Relaxed crystal structures

Nb2WB2 (P4/mbm), relaxed in r2SCAN:
{"group": "P4/mbm", "cell": {"a": 6.11, "c": 3.284}, "sites": [["Nb", "4h", 0.1778, 0.6778, 0.5], ["W", "2a", 0, 0, 0], ["B", "4g", 0.3901, 0.8901, 0]]}

Nb2Ru2Ir (I4/mmm), relaxed in r2SCAN:
{"group": "I4/mmm", "cell": {"a": 2.785, "c": 19.886}, "sites": [["Ir", "2a", 0, 0, 0], ["Nb", "4e", 0, 0, 0.4014], ["Ru", "4e", 0, 0, 0.2086]]}

Nb2Ru2Ir (P4/m), relaxed in r2SCAN:
{"group": "P4/m", "cell": {"a": 6.442, "c": 3.72}, "sites": [["Nb", "4j", 0.3666, 0.1957, 0], ["Ru", "4k", 0.0992, 0.3008, 0.5], ["Ir", "1a", 0, 0, 0], ["Ir", "1d", 0.5, 0.5, 0.5]]}

Nb2CoB2 (P4/mbm), relaxed in r2SCAN:
{"group": "P4/mbm", "cell": {"a": 5.866, "c": 3.292}, "sites": [["Nb", "4h", 0.1816, 0.6816, 0.5], ["Co", "2a", 0, 0, 0], ["B", "4g", 0.3922, 0.8922, 0]]}

Nb2IrBe2 (Immm), relaxed in PBEsol:
{"group": "Immm", "cell": {"a": 3.428, "b": 4.978, "c": 7.615}, "sites": [["Nb", "4i", 0, 0, 0.286], ["Ir", "2b", 0, 0.5, 0.5], ["Be", "4g", 0, 0.2938, 0]]}

Nb2IrB2 (Cmmm), relaxed in PBEsol:
{"group": "Cmmm", "cell": {"a": 2.977, "b": 11.188, "c": 3.536}, "sites": [["Ir", "2a", 0, 0, 0], ["B", "4i", 0, 0.207, 0], ["Nb", "4j", 0, 0.3593, 0.5]]}

Nb2CoIr2 (Cmmm), relaxed in r2SCAN:
{"group": "Cmmm", "cell": {"a": 3.912, "b": 19.526, "c": 3.878}, "sites": [["Co", "2a", 0, 0, 0], ["Co", "2c", 0.5, 0, 0.5], ["Nb", "4i", 0, 0.4085, 0], ["Nb", "4i", 0, 0.1998, 0], ["Ir", "4j", 0, 0.0901, 0.5], ["Ir", "4j", 0, 0.3035, 0.5]]}
